Relaxed structures: Pm-3n Nb3Pt(100) on P4/mmm CoPt(001)

1 cell of Nb3Pt(100) on 4 of CoPt(001), with [001] along [100]; the film is strained by +3.6% and +3.6% in the plane and −2.3% along its normal. The learned potential PET-MAD placed the film on the substrate, for up to three pairs of terminations. DFT then relaxed up to 6 Å on each side of the interface, with the rest of the substrate held and the rest of the film rigid, and the same atoms of each slab alone.

The interface (16 Co, 15 Nb and 21 Pt atoms), relaxed in r2SCAN+rVV10:
52
Lattice="5.3438 0 0 0 5.3438 0 0 0 40.32" pbc="T T F"
Pt 1.336 1.336 7.264
Pt 4.008 1.336 7.264
Pt 1.336 4.008 7.264
Pt 4.008 4.008 7.264
Co 0 0 9.12
Co 2.672 0 9.12
Co 0 2.672 9.12
Co 2.672 2.672 9.12
Pt 1.336 1.336 10.976
Pt 4.008 1.336 10.976
Pt 1.336 4.008 10.976
Pt 4.008 4.008 10.976
Co 0 0 12.831
Co 2.672 0 12.831
Co 0 2.672 12.831
Co 2.672 2.672 12.831
Pt 1.336 1.336 14.687
Pt 4.008 1.336 14.687
Pt 1.336 4.008 14.687
Pt 4.008 4.008 14.687
Co 5.313 2.716 16.537
Co 5.312 5.3 16.537
Co 2.677 2.717 16.551
Co 2.677 5.299 16.551
Pt 1.308 1.336 18.291
Pt 3.997 1.336 18.352
Pt 1.305 4.008 18.449
Pt 4.009 4.008 18.547
Co 2.559 0.082 20.162
Co 2.559 2.59 20.162
Co 0.02 0.159 20.345
Co 0.02 2.514 20.345
Nb 1.613 4.008 22.048
Nb 4.276 4.008 22.067
Pt 3.295 1.336 22.177
Nb 0.479 1.336 22.983
Nb 3.024 2.677 24.543
Pt 0.344 4.009 24.5
Nb 3.024 5.34 24.543
Nb 0.381 1.337 25.665
Pt 3.055 1.333 27.019
Nb 1.731 4.005 27.018
Nb 4.391 4.009 27.018
Nb 0.384 1.34 28.261
Pt 0.385 4.01 29.528
Nb 3.053 2.68 29.559
Nb 3.049 5.343 29.556
Nb 0.375 1.339 30.787
Nb 1.718 4.015 31.965
Nb 4.401 4.011 31.966
Pt 3.051 1.333 32.075
Nb 0.387 1.339 33.13

The strained slab of Pm-3n Nb3Pt(100) alone (15 Nb and 5 Pt atoms), relaxed in r2SCAN+rVV10:
20
Lattice="5.3438 0 0 0 5.3438 0 0 0 24" pbc="T T F"
Nb 1.675 4.006 6.449
Nb 4.313 4.005 6.447
Pt 2.988 1.332 6.581
Nb 0.316 1.333 7.437
Nb 2.99 2.698 8.91
Pt 0.317 4.014 8.852
Nb 2.989 5.325 8.913
Nb 0.318 1.341 10.055
Pt 2.987 1.335 11.378
Nb 1.663 4.007 11.377
Nb 4.323 4.011 11.377
Nb 0.315 1.342 12.62
Nb 2.98 0.001 13.915
Nb 2.984 2.682 13.918
Pt 0.316 4.012 13.887
Nb 0.306 1.341 15.146
Nb 1.649 4.017 16.324
Nb 4.333 4.013 16.325
Pt 2.982 1.335 16.434
Nb 0.318 1.341 17.489

The interface (16 Co, 15 Nb and 21 Pt atoms), relaxed in r2SCAN+rVV10:
52
Lattice="5.3438 0 0 0 5.3438 0 0 0 40.32" pbc="T T F"
Co 0 0 7.112
Co 2.672 0 7.112
Co 0 2.672 7.112
Co 2.672 2.672 7.112
Pt 1.336 1.336 8.968
Pt 4.008 1.336 8.968
Pt 1.336 4.008 8.968
Pt 4.008 4.008 8.968
Co 0 0 10.823
Co 2.672 0 10.823
Co 0 2.672 10.823
Co 2.672 2.672 10.823
Pt 1.336 1.336 12.679
Pt 4.008 1.336 12.679
Pt 1.336 4.008 12.679
Pt 4.008 4.008 12.679
Co 0 0 14.535
Co 2.672 0 14.535
Co 0 2.672 14.535
Co 2.672 2.672 14.535
Pt 1.336 1.333 16.371
Pt 4.008 1.334 16.406
Pt 1.336 4.009 16.371
Pt 4.008 4.009 16.406
Co 0.058 2.671 18.225
Co 2.609 2.671 18.226
Co 0.063 5.343 18.274
Co 2.616 5.343 18.275
Pt 4.011 1.334 19.997
Pt 4.011 4.006 19.997
Pt 1.337 1.372 20.224
Pt 1.337 3.969 20.222
Nb 5.316 5.341 22.138
Nb 2.655 5.34 22.155
Pt 3.879 2.669 22.33
Nb 1.255 2.668 23.15
Pt 1.298 5.34 24.598
Nb 3.972 1.323 24.66
Nb 3.973 4.012 24.661
Nb 1.282 2.668 25.774
Pt 3.952 2.664 27.137
Nb 2.628 5.336 27.136
Nb 5.288 5.34 27.136
Nb 1.281 2.671 28.378
Pt 1.281 5.34 29.645
Nb 3.945 1.33 29.673
Nb 3.95 4.011 29.677
Nb 1.272 2.67 30.905
Nb 2.614 0.002 32.083
Nb 5.298 5.342 32.084
Pt 3.948 2.664 32.193
Nb 1.283 2.67 33.248

The interface (16 Co, 15 Nb and 21 Pt atoms), relaxed in r2SCAN+rVV10:
52
Lattice="5.3438 0 0 0 5.3438 0 0 0 38.4" pbc="T T F"
Pt 1.336 1.336 6.566
Pt 4.008 1.336 6.566
Pt 1.336 4.008 6.566
Pt 4.008 4.008 6.566
Co 0 0 8.421
Co 2.672 0 8.421
Co 0 2.672 8.421
Co 2.672 2.672 8.421
Pt 1.336 1.336 10.277
Pt 4.008 1.336 10.277
Pt 1.336 4.008 10.277
Pt 4.008 4.008 10.277
Co 0 0 12.133
Co 2.672 0 12.133
Co 0 2.672 12.133
Co 2.672 2.672 12.133
Pt 1.336 1.336 13.988
Pt 4.008 1.336 13.988
Pt 1.336 4.008 13.988
Pt 4.008 4.008 13.988
Co 2.72 2.733 15.858
Co 5.3 2.733 15.858
Co 2.72 5.28 15.859
Co 5.301 5.28 15.859
Pt 1.34 1.335 17.507
Pt 4.011 1.333 17.674
Pt 1.34 4.004 17.764
Pt 4.013 4.004 17.968
Co 0.17 0.189 19.568
Co 2.513 0.187 19.568
Co 0.17 2.474 19.578
Co 2.514 2.476 19.577
Nb 4.016 4.015 20.832
Pt 4.014 1.352 21.792
Nb 1.345 0.049 21.92
Nb 1.345 2.711 21.927
Nb 4.024 4.036 23.322
Nb 0.028 1.369 24.405
Nb 2.681 1.369 24.402
Pt 1.355 4.046 24.487
Nb 4.011 4.041 25.769
Nb 1.335 0.037 26.98
Pt 4.007 1.366 26.982
Nb 1.328 2.698 26.979
Nb 4.024 4.035 28.3
Nb 2.684 1.369 29.436
Nb 0.031 1.373 29.473
Pt 1.379 4.043 29.451
Nb 4.004 4.019 30.898
Nb 1.119 0.031 31.849
Pt 3.68 1.314 31.805
Nb 1.11 2.691 31.838

The strained slab of Pm-3n Nb3Pt(100) alone (15 Nb and 5 Pt atoms), relaxed in r2SCAN+rVV10:
20
Lattice="5.3438 0 0 0 5.3438 0 0 0 24" pbc="T T F"
Nb 4.008 3.779 6.465
Pt 4.007 1.278 7.51
Nb 1.336 0.029 7.623
Nb 1.336 2.764 7.634
Nb 4.019 3.999 8.859
Nb 0.031 1.367 10.067
Nb 2.663 1.371 10.068
Pt 1.349 4.055 10.138
Nb 3.999 4.062 11.417
Nb 1.329 0.037 12.618
Pt 4.001 1.365 12.62
Nb 1.322 2.698 12.618
Nb 4.018 4.035 13.939
Nb 0.025 1.373 15.111
Nb 2.678 1.369 15.075
Pt 1.374 4.043 15.09
Nb 3.998 4.019 16.537
Pt 3.674 1.313 17.444
Nb 1.113 0.031 17.488
Nb 1.104 2.691 17.476
